Relaxed point defects in IrPSb (Pbca)

Each is one defect in a periodic cell, named by the atoms that it adds and removes. Nearby atoms may have rearranged, and its site needn't be the most stable one. Unless it was free, the lattice is the bulk crystal's, which may come from another functional.

One interstitial Sb atom (Ir32P32Sb33, charge -3), loosely relaxed in r2SCAN+rVV10:
97
Lattice="0 0 -12.3594 11.504 0 -6.1797 0 -12.3486 -6.1797" pbc="T T T"
P 10.578 -11.483 -23.319
Ir 10.28 -9.319 -22.404
P 10.658 -10.074 -20.176
P 5.006 -10.029 -19.946
Ir 7.138 -9.137 -19.397
Ir 10.374 -12.26 -19.328
Ir 10.355 -6.056 -19.303
Sb 7.937 -11.578 -18.674
Sb 9.525 -8.472 -18.613
Sb 7.815 -5.46 -18.615
Sb 9.506 -2.345 -18.631
Ir 4.303 -9.314 -17.727
Sb 5.214 -11.726 -17.493
P 6.484 -8.465 -17.186
P 10.757 -11.48 -17.127
P 10.713 -5.337 -17.092
P 0.812 -8.387 -16.93
P 4.968 -5.322 -16.919
Ir 10.326 -9.343 -16.236
Ir 6.967 -6.291 -16.225
Ir 10.325 -3.201 -16.217
P 3.586 -10.867 -15.985
Sb 7.773 -10 -15.56
Sb 1.401 -11.598 -15.495
Sb 9.482 -6.93 -15.535
Sb 7.803 -3.842 -15.536
Sb 9.472 -0.765 -15.535
Sb 2.082 -5.41 -15.425
Sb 3.774 -2.339 -15.429
Sb 3.675 -8.449 -15.254
Ir 1.117 -9.104 -14.7
Ir 4.605 -6.036 -14.689
Ir 4.753 -12.21 -14.516
P 10.687 -10.106 -14.039
P 6.618 -7.011 -14.002
P 10.723 -3.944 -14.02
P 6.582 -0.819 -14.007
P 5.042 -10.056 -13.752
P 0.849 -6.976 -13.835
P 4.989 -3.919 -13.816
Ir 10.295 -12.252 -13.167
Ir 7.029 -9.121 -13.085
Ir 10.338 -6.075 -13.134
Ir 7.007 -2.973 -13.131
Sb 7.805 -11.607 -12.461
Sb 9.523 -8.507 -12.461
Sb 9.523 -2.345 -12.456
Sb 3.477 -0.966 -12.512
Sb 7.824 -5.422 -12.447
Sb 2.077 -9.998 -12.342
Sb 3.766 -6.896 -12.271
Sb 2.062 -3.87 -12.322
Ir 1.061 -0.154 -11.715
Ir 4.593 -9.321 -11.579
Ir 1.234 -6.269 -11.629
Ir 4.576 -3.214 -11.61
P 6.614 -8.386 -10.904
P 10.718 -5.32 -10.928
P 6.646 -2.28 -10.906
P 0.847 -8.419 -10.772
P 0.812 -2.283 -10.777
P 4.972 -11.461 -10.724
P 4.984 -5.31 -10.714
Ir 10.365 -3.181 -10.053
Ir 7.001 -6.255 -10.032
Ir 7.194 -0.178 -9.998
Sb 7.804 -10.002 -9.393
Sb 9.604 -0.75 -9.383
Sb 2.059 -11.58 -9.256
Sb 9.507 -6.897 -9.35
Sb 7.845 -3.84 -9.34
Sb 3.754 -8.513 -9.175
Sb 2.086 -5.425 -9.236
Sb 3.771 -2.241 -9.201
Ir 4.549 -12.23 -8.568
Ir 1.209 -9.155 -8.57
Ir 4.596 -6.075 -8.516
Ir 1.243 -3.014 -8.546
P 6.631 -7.037 -7.831
P 10.739 -3.92 -7.838
P 6.691 -0.9 -7.824
P 0.848 -7.017 -7.673
P 4.98 -3.913 -7.672
P 0.865 -0.956 -7.594
Ir 7.022 -3.027 -6.926
Sb 1.908 -10.03 -6.186
Sb 3.722 -6.895 -6.113
Sb 2.091 -3.836 -6.146
Sb 3.799 -0.712 -6.12
Ir 1.221 -6.249 -5.467
Ir 4.6 -3.189 -5.454
Ir 1.257 -0.086 -5.478
P 6.607 -2.24 -4.741
P 0.875 -2.24 -4.593
Ir 6.982 -0.092 -3.877
Ir 1.25 -2.988 -2.39
P 0.79 -0.85 -1.561

One interstitial Sb atom (Ir32P32Sb33, charge +2, atomic moments summing to 0.8 μB), loosely relaxed in r2SCAN+rVV10:
97
Lattice="0 0 -12.3594 11.504 0 -6.1797 0 -12.3486 -6.1797" pbc="T T T"
P 10.72 -11.474 -23.311
Ir 10.331 -9.335 -22.415
P 10.704 -10.072 -20.218
P 4.95 -10.097 -20.051
Ir 10.274 -12.267 -19.31
Ir 6.964 -9.159 -19.324
Ir 10.312 -6.071 -19.311
Sb 7.777 -11.61 -18.659
Sb 9.484 -8.512 -18.637
Sb 7.797 -5.432 -18.638
Ir 4.574 -9.338 -17.837
P 10.737 -11.473 -17.12
P 6.596 -8.389 -17.123
P 10.696 -5.297 -17.12
P 5.039 -11.498 -17.014
P 0.82 -8.362 -16.966
P 4.969 -5.293 -16.943
Ir 10.319 -9.338 -16.241
Ir 6.963 -6.25 -16.226
Ir 10.296 -3.152 -16.235
Sb 2.47 -11.163 -15.896
Sb 7.808 -9.977 -15.552
Sb 9.488 -6.899 -15.554
Sb 7.762 -3.8 -15.553
Sb 9.472 -0.719 -15.573
Sb 3.799 -8.447 -15.407
Sb 2.04 -5.419 -15.41
Sb 3.744 -2.331 -15.433
Ir 4.646 -12.239 -14.754
Ir 1.238 -9.093 -14.762
Ir 4.573 -6.055 -14.74
P 10.616 -3.971 -14.078
P 10.707 -10.094 -14.044
P 6.587 -7.022 -14.029
P 6.56 -0.856 -14.045
P 4.984 -10.101 -13.856
P 4.891 -3.933 -13.86
P 0.823 -7 -13.841
Ir 6.875 -3.001 -13.168
Ir 10.328 -12.235 -13.146
Ir 6.981 -9.153 -13.139
Ir 10.309 -6.059 -13.138
Sb 7.815 -11.594 -12.465
Sb 9.501 -8.51 -12.468
Sb 7.768 -5.448 -12.465
Sb 3.755 -0.729 -12.373
Sb 2.063 -9.94 -12.341
Sb 3.741 -6.873 -12.321
Sb 2.036 -3.797 -12.306
Sb 9.223 -2.386 -12.342
Ir 4.585 -9.318 -11.663
Ir 4.548 -3.158 -11.653
Ir 1.24 -0.051 -11.708
Ir 1.213 -6.234 -11.65
P 6.597 -8.375 -10.944
P 10.703 -5.299 -10.932
P 6.557 -2.227 -10.917
P 4.973 -11.445 -10.774
P 0.823 -8.374 -10.78
P 4.946 -5.292 -10.762
P 0.812 -2.2 -10.766
Ir 7 -0.078 -10.056
Ir 6.958 -6.242 -10.047
Ir 10.282 -3.164 -10.021
Sb 7.798 -9.966 -9.378
Sb 9.491 -6.89 -9.371
Sb 9.522 -0.709 -9.367
Sb 3.75 -8.499 -9.257
Sb 7.778 -3.814 -9.346
Sb 2.063 -11.582 -9.235
Sb 2.05 -5.422 -9.244
Sb 3.782 -2.332 -9.241
Ir 4.58 -12.234 -8.584
Ir 1.219 -9.132 -8.6
Ir 4.575 -6.067 -8.556
Ir 1.252 -2.987 -8.528
Sb 1.106 -0.338 -8.065
P 6.589 -7.019 -7.844
P 10.707 -3.933 -7.835
P 6.629 -0.848 -7.841
P 0.82 -7.002 -7.681
P 4.972 -3.932 -7.672
Ir 6.982 -2.984 -6.949
P 0.144 -2.027 -6.637
Sb 9.5 -2.331 -6.291
Sb 2.032 -9.921 -6.247
Sb 3.758 -6.89 -6.145
Sb 2.187 -3.886 -6.107
Sb 3.812 -0.707 -6.145
Ir 1.219 -6.245 -5.483
Ir 4.621 -3.156 -5.465
Ir 1.291 -0.049 -5.432
P 6.612 -2.194 -4.756
P 0.883 -2.272 -4.552
Ir 6.974 -0.058 -3.876
Ir 1.224 -3.001 -2.337
P 0.83 -0.846 -1.508

One interstitial Sb atom (Ir32P32Sb33, charge +4, atomic moments summing to 0.7 μB), loosely relaxed in r2SCAN+rVV10:
97
Lattice="0 0 -12.3594 11.504 0 -6.1797 0 -12.3486 -6.1797" pbc="T T T"
P 10.649 -11.514 -23.282
Ir 10.283 -9.389 -22.396
Ir 4.552 -12.273 -20.877
P 10.673 -10.172 -20.203
P 4.938 -10.156 -19.978
Ir 10.283 -12.28 -19.284
Ir 6.934 -9.194 -19.275
Ir 10.18 -6.019 -19.231
Sb 7.771 -11.635 -18.593
Sb 9.439 -8.552 -18.602
Sb 7.7 -5.45 -18.594
Sb 9.435 -2.349 -18.595
Ir 4.549 -9.374 -17.794
P 10.671 -11.499 -17.094
P 6.554 -8.423 -17.07
P 10.646 -5.301 -17.068
P 0.781 -8.498 -16.998
P 4.94 -11.496 -16.895
P 4.928 -5.337 -16.926
Ir 10.289 -9.356 -16.21
Ir 6.898 -6.28 -16.162
Ir 10.26 -3.181 -16.176
Sb 2.155 -5.132 -15.864
Sb 7.771 -10.012 -15.51
Sb 9.45 -6.925 -15.519
Sb 7.745 -3.829 -15.505
Sb 9.442 -0.742 -15.503
Sb 2.052 -11.724 -15.416
Sb 3.727 -8.59 -15.39
Sb 3.727 -2.321 -15.385
Ir 1.238 -9.363 -14.828
Ir 4.558 -12.295 -14.701
Ir 4.504 -6.088 -14.648
P 10.674 -10.137 -14.012
Sb 0.63 -7.175 -13.972
P 6.567 -7.072 -13.974
P 10.648 -3.967 -13.991
P 6.571 -0.868 -13.978
P 4.94 -10.168 -13.819
P 4.958 -3.903 -13.808
P 2.52 -5.667 -13.479
Ir 10.284 -12.27 -13.11
Ir 6.94 -9.209 -13.093
Ir 10.271 -6.109 -13.113
Ir 6.944 -3.006 -13.089
Sb 7.765 -11.646 -12.423
Sb 9.461 -8.556 -12.445
Sb 7.759 -5.46 -12.421
Sb 9.465 -2.368 -12.422
Sb 2.03 -10.044 -12.334
Sb 3.735 -0.709 -12.289
Sb 1.999 -3.573 -12.248
Sb 3.952 -7.033 -12.009
Ir 4.573 -9.441 -11.598
Ir 1.192 -6.224 -11.55
Ir 4.555 -3.158 -11.6
Ir 1.175 -0.114 -11.633
P 6.598 -8.452 -10.886
P 10.639 -5.339 -10.924
P 6.584 -2.225 -10.895
P 4.926 -11.545 -10.722
P 0.805 -8.422 -10.743
P 4.968 -5.229 -10.651
P 0.694 -2.128 -10.625
Ir 6.927 -6.275 -10
Ir 10.292 -3.19 -10.014
Ir 6.942 -0.101 -10.008
Sb 9.41 -6.931 -9.372
Sb 7.772 -10.029 -9.315
Sb 7.767 -3.821 -9.32
Sb 9.465 -0.74 -9.342
Sb 2.022 -11.625 -9.243
Sb 3.717 -8.586 -9.164
Sb 2.019 -5.437 -9.177
Sb 3.718 -2.372 -9.188
Ir 1.188 -9.199 -8.562
Ir 4.537 -6.109 -8.516
Ir 1.167 -3.003 -8.536
P 6.541 -7.064 -7.796
P 10.651 -3.907 -7.804
P 6.565 -0.881 -7.805
P 0.77 -7.066 -7.686
P 4.913 -3.97 -7.626
P 0.786 -0.874 -7.641
Ir 6.914 -3.016 -6.912
Sb 2.028 -10.044 -6.169
Sb 1.999 -3.796 -6.195
Sb 3.701 -6.956 -6.123
Sb 3.708 -0.749 -6.12
Ir 1.156 -6.336 -5.501
Ir 1.179 -0.101 -5.46
Ir 4.528 -3.194 -5.43
P 6.549 -2.24 -4.72
P 0.773 -2.219 -4.584
Ir 6.931 -0.108 -3.828
Ir 1.171 -2.932 -2.371
P 0.782 -0.826 -1.485

One interstitial Sb atom (Ir32P32Sb33, charge -2, atomic moments summing to 0.7 μB), relaxed in r2SCAN+rVV10:
97
Lattice="0 0 -12.3594 11.504 0 -6.1797 0 -12.3486 -6.1797" pbc="T T T"
P 10.576 -11.48 -23.323
Ir 10.28 -9.32 -22.402
Ir 4.555 -12.243 -20.925
P 10.66 -10.074 -20.176
P 5.008 -10.037 -19.933
Ir 7.137 -9.141 -19.395
Ir 10.379 -12.266 -19.332
Ir 10.357 -6.056 -19.3
Sb 7.945 -11.576 -18.673
Sb 9.525 -8.473 -18.613
Sb 7.814 -5.466 -18.614
Sb 9.507 -2.35 -18.629
Ir 4.294 -9.321 -17.709
Sb 5.226 -11.732 -17.507
P 6.482 -8.462 -17.187
P 10.757 -11.475 -17.13
P 10.714 -5.33 -17.093
P 0.806 -8.382 -16.929
P 4.967 -5.319 -16.922
Ir 10.325 -9.34 -16.235
Ir 6.964 -6.286 -16.222
Ir 10.327 -3.195 -16.211
P 3.597 -10.88 -16.003
Sb 7.769 -9.993 -15.563
Sb 1.407 -11.585 -15.499
Sb 9.484 -6.924 -15.537
Sb 7.801 -3.839 -15.536
Sb 9.474 -0.758 -15.536
Sb 2.077 -5.413 -15.426
Sb 3.775 -2.345 -15.434
Sb 3.675 -8.446 -15.248
Ir 1.123 -9.102 -14.701
Ir 4.603 -6.043 -14.695
Ir 4.741 -12.22 -14.527
P 10.684 -10.107 -14.039
P 6.617 -7.017 -14.004
P 10.725 -3.948 -14.018
P 6.593 -0.825 -14.009
P 0.85 -6.975 -13.834
P 4.984 -3.925 -13.824
P 5.026 -10.065 -13.749
Ir 10.292 -12.253 -13.162
Ir 7.013 -9.13 -13.088
Ir 10.335 -6.079 -13.133
Ir 6.996 -2.98 -13.127
Sb 7.797 -11.612 -12.462
Sb 9.517 -8.511 -12.46
Sb 9.524 -2.351 -12.457
Sb 3.473 -0.96 -12.517
Sb 7.82 -5.43 -12.448
Sb 2.074 -9.988 -12.336
Sb 3.773 -6.886 -12.265
Sb 2.06 -3.861 -12.324
Ir 1.068 -0.153 -11.714
Ir 4.595 -9.314 -11.577
Ir 1.238 -6.26 -11.63
Ir 4.587 -3.204 -11.616
P 6.618 -8.381 -10.904
P 10.716 -5.318 -10.929
P 6.656 -2.273 -10.906
P 0.845 -8.41 -10.769
P 0.812 -2.277 -10.778
P 4.97 -11.456 -10.721
P 4.986 -5.302 -10.71
Ir 10.364 -3.178 -10.052
Ir 7.001 -6.249 -10.03
Ir 7.2 -0.172 -9.997
Sb 7.804 -9.999 -9.391
Sb 9.608 -0.745 -9.383
Sb 2.057 -11.582 -9.259
Sb 9.509 -6.895 -9.348
Sb 7.845 -3.836 -9.335
Sb 3.756 -8.523 -9.169
Sb 2.083 -5.435 -9.229
Sb 3.779 -2.263 -9.203
Ir 1.208 -9.157 -8.57
Ir 1.247 -3.017 -8.553
Ir 4.596 -6.081 -8.519
P 6.633 -7.041 -7.831
P 10.738 -3.922 -7.839
P 6.683 -0.903 -7.827
P 0.844 -7.021 -7.67
P 4.982 -3.925 -7.668
P 0.873 -0.954 -7.599
Ir 7.019 -3.032 -6.923
Sb 1.902 -10.023 -6.185
Sb 3.724 -6.897 -6.111
Sb 2.089 -3.831 -6.148
Sb 3.8 -0.706 -6.115
Ir 1.222 -6.246 -5.468
Ir 4.601 -3.183 -5.459
Ir 1.257 -0.082 -5.481
P 6.61 -2.236 -4.741
P 0.873 -2.235 -4.595
Ir 6.976 -0.089 -3.87
Ir 1.251 -2.99 -2.392
P 0.786 -0.851 -1.561

One interstitial P atom (Ir32P33Sb32, charge +1), loosely relaxed in r2SCAN+rVV10:
97
Lattice="0 0 -12.3594 11.504 0 -6.1797 0 -12.3486 -6.1797" pbc="T T T"
P 10.674 -11.507 -23.252
Ir 10.309 -9.368 -22.367
P 10.721 -10.155 -20.178
Ir 7.167 -9.122 -19.368
Ir 10.342 -12.285 -19.278
P 5.357 -10.837 -19.337
Ir 10.34 -6.092 -19.274
Sb 7.86 -11.676 -18.586
Sb 9.585 -8.535 -18.608
Sb 7.84 -5.424 -18.562
Sb 9.491 -2.363 -18.589
Ir 4.359 -9.359 -17.684
P 10.704 -11.509 -17.069
P 6.531 -8.439 -17.138
P 10.705 -5.334 -17.069
P 4.868 -11.535 -16.875
P 0.798 -8.411 -16.901
P 4.968 -5.298 -16.868
Ir 10.31 -9.364 -16.187
Ir 6.96 -6.273 -16.198
Ir 10.312 -3.199 -16.176
Sb 7.752 -9.981 -15.55
Sb 9.481 -6.929 -15.508
Sb 7.795 -3.845 -15.504
Sb 9.493 -0.756 -15.502
Sb 2.023 -11.635 -15.379
Sb 2.026 -5.451 -15.374
Sb 3.717 -2.414 -15.374
Sb 3.701 -8.526 -15.314
Ir 4.556 -12.291 -14.665
Ir 1.207 -9.189 -14.707
Ir 4.568 -6.097 -14.694
Ir 4.572 -0.038 -14.676
P 10.679 -10.142 -13.987
P 6.585 -7.059 -14
P 10.702 -3.967 -13.982
P 6.638 -0.952 -14.011
P 4.941 -10.148 -13.806
P 0.833 -7.049 -13.814
P 4.953 -3.972 -13.798
Ir 10.296 -12.276 -13.095
Ir 6.95 -9.192 -13.112
Ir 10.311 -6.104 -13.094
Ir 6.973 -3.043 -13.092
Sb 7.774 -11.634 -12.428
Sb 9.481 -8.549 -12.424
Sb 7.795 -5.475 -12.435
Sb 9.5 -2.381 -12.414
Sb 2.031 -10.022 -12.302
Sb 3.744 -6.9 -12.307
Sb 2.03 -3.842 -12.284
Sb 3.654 -0.814 -12.254
Ir 4.568 -9.362 -11.619
Ir 1.218 -6.281 -11.61
Ir 4.566 -3.196 -11.606
Ir 1.163 -0.119 -11.605
P 6.596 -8.414 -10.913
P 10.685 -5.317 -10.896
P 6.576 -2.232 -10.903
P 4.943 -11.488 -10.677
P 0.795 -8.428 -10.747
P 4.947 -5.315 -10.728
P 0.811 -2.258 -10.716
Ir 6.961 -6.256 -10.027
Ir 10.305 -3.182 -9.999
Ir 6.946 -0.085 -10.019
Sb 7.817 -10.014 -9.384
Sb 3.534 -8.375 -9.427
Sb 9.504 -6.918 -9.332
Sb 7.783 -3.814 -9.335
Sb 9.474 -0.741 -9.324
Sb 2.063 -11.631 -9.184
Sb 2.03 -5.435 -9.195
Sb 3.737 -2.371 -9.184
Ir 1.187 -9.197 -8.52
Ir 4.576 -6.033 -8.512
Ir 1.213 -3.015 -8.515
P 6.7 -6.947 -7.835
P 10.697 -3.95 -7.799
P 6.576 -0.874 -7.806
P 0.81 -7.049 -7.628
P 4.958 -3.94 -7.616
P 0.841 -0.88 -7.622
P 4.938 -8.892 -7.518
Ir 6.967 -3.011 -6.909
Sb 1.937 -10.028 -6.103
Sb 3.684 -6.806 -6.053
Sb 2.023 -3.811 -6.099
Sb 3.74 -0.732 -6.072
Ir 1.189 -6.264 -5.426
Ir 4.569 -3.188 -5.418
Ir 1.214 -0.101 -5.418
P 6.59 -2.246 -4.714
P 0.815 -2.232 -4.529
Ir 6.956 -0.115 -3.829
Ir 1.204 -3.013 -2.337
P 0.811 -0.871 -1.453

One interstitial P atom (Ir32P33Sb32, charge +3), loosely relaxed in r2SCAN+rVV10:
97
Lattice="0 0 -12.3594 11.504 0 -6.1797 0 -12.3486 -6.1797" pbc="T T T"
P 10.696 -11.486 -23.25
Ir 10.306 -9.355 -22.369
Ir 4.551 -12.269 -20.875
P 10.697 -10.128 -20.177
P 4.936 -10.132 -19.99
Ir 10.305 -12.254 -19.262
Ir 6.953 -9.172 -19.284
Ir 10.292 -6.065 -19.293
Sb 7.775 -11.618 -18.597
Sb 9.475 -8.542 -18.602
Sb 7.758 -5.444 -18.608
Sb 9.327 -2.208 -18.425
Ir 4.569 -9.353 -17.796
P 10.692 -11.484 -17.073
P 6.586 -8.407 -17.079
P 10.704 -5.294 -17.064
P 5.013 -5.333 -16.952
P 4.935 -11.486 -16.902
P 0.823 -8.411 -16.921
Ir 10.311 -9.342 -16.194
Ir 6.987 -6.268 -16.188
Ir 10.295 -3.162 -16.166
Sb 2.414 -5.408 -15.627
Sb 7.783 -9.991 -15.51
Sb 9.499 -6.909 -15.515
Sb 7.78 -3.822 -15.486
Sb 9.474 -0.711 -15.474
Sb 2.028 -11.626 -15.381
Sb 3.77 -8.562 -15.378
Sb 3.74 -2.366 -15.373
P 0.047 -5.306 -14.948
Ir 4.551 -12.266 -14.697
Ir 1.218 -9.175 -14.711
Ir 4.649 -6.109 -14.67
P 10.699 -10.129 -13.998
P 6.638 -7.052 -13.972
P 10.696 -3.953 -13.976
P 6.571 -0.859 -13.976
P 4.946 -10.143 -13.802
P 4.967 -3.959 -13.794
P 0.881 -7.153 -13.716
Ir 10.302 -12.259 -13.089
Ir 6.959 -9.181 -13.094
Ir 10.315 -6.106 -13.118
Ir 6.954 -2.995 -13.085
Sb 7.762 -11.612 -12.42
Sb 9.487 -8.542 -12.438
Sb 7.798 -5.441 -12.412
Sb 9.473 -2.35 -12.419
Sb 2.039 -10.017 -12.285
Sb 3.76 -6.909 -12.284
Sb 2.04 -3.812 -12.267
Sb 3.727 -0.722 -12.282
Ir 4.556 -9.359 -11.617
Ir 1.203 -6.259 -11.636
Ir 4.55 -3.168 -11.615
Ir 1.196 -0.091 -11.617
P 6.559 -8.406 -10.906
P 10.669 -5.359 -10.878
P 6.556 -2.206 -10.901
P 4.929 -11.497 -10.724
P 0.829 -8.415 -10.722
P 4.917 -5.299 -10.733
P 0.808 -2.224 -10.721
Ir 6.909 -6.262 -10.027
Ir 10.252 -3.138 -9.979
Ir 6.94 -0.081 -10.005
Sb 9.341 -6.993 -9.374
Sb 7.763 -10.003 -9.335
Sb 7.72 -3.807 -9.336
Sb 9.46 -0.698 -9.324
Sb 2.033 -11.627 -9.208
Sb 3.731 -8.543 -9.205
Sb 2.025 -5.441 -9.2
Sb 3.721 -2.352 -9.203
Ir 1.209 -9.189 -8.53
Ir 4.549 -6.09 -8.535
Ir 1.196 -2.993 -8.533
P 6.555 -7.041 -7.812
P 6.558 -0.862 -7.805
P 10.507 -3.665 -7.688
P 0.819 -7.046 -7.649
P 4.915 -3.95 -7.639
P 0.813 -0.859 -7.629
Ir 6.921 -2.999 -6.91
Sb 2.039 -9.999 -6.118
Sb 3.759 -6.928 -6.143
Sb 2.017 -3.804 -6.144
Sb 3.721 -0.735 -6.106
Ir 1.254 -6.267 -5.474
Ir 4.547 -3.183 -5.428
Ir 1.194 -0.102 -5.427
P 6.544 -2.236 -4.689
P 0.782 -2.231 -4.552
Ir 6.941 -0.092 -3.825
Ir 1.148 -3.053 -2.322
P 0.821 -0.856 -1.441

One interstitial P atom (Ir32P33Sb32, charge -1), loosely relaxed in r2SCAN+rVV10:
97
Lattice="0 0 -12.3594 11.504 0 -6.1797 0 -12.3486 -6.1797" pbc="T T T"
P 10.677 -11.504 -23.258
Ir 10.304 -9.365 -22.369
Ir 4.555 -12.285 -20.876
P 10.72 -10.142 -20.17
P 4.988 -10.123 -19.912
Ir 7.172 -9.215 -19.411
Ir 10.328 -12.291 -19.287
Ir 10.359 -6.082 -19.292
Sb 7.823 -11.715 -18.655
Sb 9.576 -8.525 -18.616
Sb 7.877 -5.39 -18.636
Sb 9.484 -2.357 -18.602
Ir 4.282 -9.512 -17.707
P 6.205 -7.617 -17.74
P 6.531 -9.564 -17.195
P 10.695 -11.502 -17.087
P 10.717 -5.333 -17.077
P 4.812 -11.621 -16.879
P 0.79 -8.401 -16.894
P 4.894 -5.26 -16.876
Ir 10.331 -9.35 -16.208
Ir 6.991 -6.144 -16.194
Ir 10.319 -3.181 -16.195
Sb 9.465 -6.919 -15.53
Sb 7.82 -3.789 -15.49
Sb 9.484 -0.752 -15.515
Sb 2.019 -11.635 -15.381
Sb 2.026 -5.451 -15.388
Sb 3.722 -2.364 -15.378
Sb 7.951 -10.138 -15.331
Sb 3.699 -8.551 -15.341
Ir 4.554 -12.308 -14.671
Ir 1.209 -9.187 -14.701
Ir 4.556 -6.094 -14.701
P 10.717 -10.118 -13.981
P 6.582 -7.048 -14.039
P 10.705 -3.964 -13.998
P 6.555 -0.896 -14.013
P 4.929 -10.139 -13.802
P 0.847 -7.046 -13.816
P 4.935 -3.959 -13.816
Ir 10.292 -12.269 -13.106
Ir 6.955 -9.179 -13.092
Ir 10.292 -6.093 -13.117
Ir 6.949 -3 -13.101
Sb 7.772 -5.462 -12.452
Sb 7.771 -11.641 -12.411
Sb 9.484 -8.525 -12.415
Sb 9.486 -2.384 -12.432
Sb 2.038 -10.004 -12.285
Sb 3.747 -6.923 -12.28
Sb 2.028 -3.844 -12.297
Sb 3.676 -0.792 -12.325
Ir 4.564 -9.362 -11.599
Ir 1.231 -6.279 -11.615
Ir 4.547 -3.202 -11.615
Ir 1.167 -0.12 -11.616
P 6.574 -8.402 -10.906
P 10.67 -5.326 -10.909
P 6.556 -2.261 -10.91
P 4.932 -11.493 -10.711
P 0.843 -8.414 -10.719
P 4.944 -5.338 -10.717
P 0.823 -2.259 -10.728
Ir 6.961 -6.264 -10.04
Ir 10.297 -3.188 -10.014
Ir 6.93 -0.164 -10.02
Sb 7.816 -10.025 -9.404
Sb 9.487 -6.919 -9.331
Sb 7.775 -3.834 -9.339
Sb 9.477 -0.763 -9.339
Sb 2.036 -11.618 -9.202
Sb 2.045 -5.465 -9.198
Sb 3.738 -2.394 -9.189
Sb 3.771 -8.578 -9.149
Ir 1.22 -9.177 -8.522
Ir 4.56 -6.119 -8.505
Ir 1.223 -3.02 -8.525
P 6.628 -7.024 -7.802
P 10.702 -3.942 -7.814
P 6.572 -0.887 -7.799
P 0.817 -7.036 -7.627
P 4.94 -3.977 -7.618
P 0.834 -0.885 -7.636
Ir 6.952 -3.008 -6.918
Sb 1.898 -10.029 -6.106
Sb 3.679 -6.926 -6.111
Sb 2.026 -3.834 -6.109
Sb 3.72 -0.733 -6.088
Ir 1.172 -6.261 -5.416
Ir 4.549 -3.165 -5.428
Ir 1.202 -0.099 -5.434
P 6.574 -2.24 -4.717
P 0.812 -2.241 -4.551
Ir 6.949 -0.105 -3.84
Ir 1.202 -3.006 -2.353
P 0.808 -0.867 -1.463

One interstitial P atom (Ir32P33Sb32, charge +2, atomic moments summing to 0.8 μB), loosely relaxed in r2SCAN+rVV10:
97
Lattice="0 0 -12.3594 11.504 0 -6.1797 0 -12.3486 -6.1797" pbc="T T T"
P 10.683 -11.506 -23.25
Ir 10.311 -9.366 -22.363
P 10.716 -10.152 -20.174
P 5.328 -10.857 -19.406
Ir 10.337 -12.281 -19.277
Ir 7.084 -9.145 -19.318
Ir 10.328 -6.097 -19.268
Sb 7.856 -11.69 -18.581
Sb 9.555 -8.542 -18.599
Sb 7.838 -5.417 -18.556
Sb 9.495 -2.366 -18.589
Ir 4.45 -9.346 -17.742
P 10.705 -11.512 -17.065
P 6.573 -8.406 -17.073
P 10.705 -5.333 -17.065
P 4.888 -11.542 -16.884
P 0.806 -8.408 -16.897
P 4.972 -5.292 -16.869
Ir 10.307 -9.368 -16.181
Ir 6.966 -6.27 -16.184
Ir 10.314 -3.196 -16.176
Sb 7.769 -9.997 -15.517
Sb 9.49 -6.926 -15.498
Sb 7.8 -3.835 -15.499
Sb 9.498 -0.755 -15.503
Sb 2.027 -11.634 -15.377
Sb 2.025 -5.454 -15.373
Sb 3.712 -2.43 -15.379
Sb 3.714 -8.532 -15.334
Ir 4.563 -12.286 -14.675
Ir 1.21 -9.189 -14.705
Ir 4.573 -6.098 -14.701
Ir 4.562 -0.057 -14.701
P 10.683 -10.144 -13.979
P 6.588 -7.055 -13.983
P 10.703 -3.964 -13.979
P 6.632 -0.961 -14.014
P 4.95 -10.149 -13.81
P 0.829 -7.051 -13.81
P 4.954 -3.975 -13.797
Ir 10.303 -12.277 -13.09
Ir 6.956 -9.192 -13.097
Ir 10.312 -6.102 -13.088
Ir 6.974 -3.044 -13.088
Sb 7.781 -11.638 -12.421
Sb 9.485 -8.546 -12.418
Sb 7.796 -5.472 -12.421
Sb 9.501 -2.382 -12.41
Sb 2.029 -10.026 -12.305
Sb 3.743 -6.893 -12.321
Sb 2.028 -3.842 -12.282
Sb 3.659 -0.82 -12.259
Ir 4.564 -9.361 -11.63
Ir 1.215 -6.284 -11.607
Ir 4.567 -3.197 -11.608
Ir 1.18 -0.114 -11.605
P 6.584 -8.411 -10.901
P 10.689 -5.318 -10.894
P 6.579 -2.239 -10.898
P 0.782 -8.432 -10.751
P 4.94 -11.489 -10.689
P 4.946 -5.314 -10.731
P 0.814 -2.252 -10.715
Ir 6.956 -6.262 -10.01
Ir 10.308 -3.187 -9.997
Ir 6.951 -0.089 -10.017
Sb 3.485 -8.337 -9.484
Sb 7.817 -10.01 -9.372
Sb 9.502 -6.917 -9.328
Sb 7.786 -3.816 -9.328
Sb 9.48 -0.748 -9.318
Sb 2.058 -11.634 -9.188
Sb 2.022 -5.423 -9.194
Sb 3.736 -2.368 -9.189
Ir 1.185 -9.196 -8.515
Ir 4.57 -6.025 -8.516
Ir 1.212 -3.008 -8.514
P 6.667 -6.938 -7.816
P 10.697 -3.957 -7.797
P 6.578 -0.874 -7.803
P 4.893 -8.909 -7.61
P 0.81 -7.046 -7.628
P 4.955 -3.933 -7.619
P 0.838 -0.877 -7.621
Ir 6.966 -3.009 -6.907
Sb 1.962 -10.018 -6.101
Sb 3.694 -6.797 -6.062
Sb 2.024 -3.81 -6.1
Sb 3.74 -0.733 -6.08
Ir 1.195 -6.268 -5.424
Ir 4.571 -3.185 -5.42
Ir 1.212 -0.102 -5.42
P 6.592 -2.243 -4.714
P 0.816 -2.234 -4.528
Ir 6.956 -0.113 -3.821
Ir 1.204 -3.018 -2.334
P 0.814 -0.873 -1.453
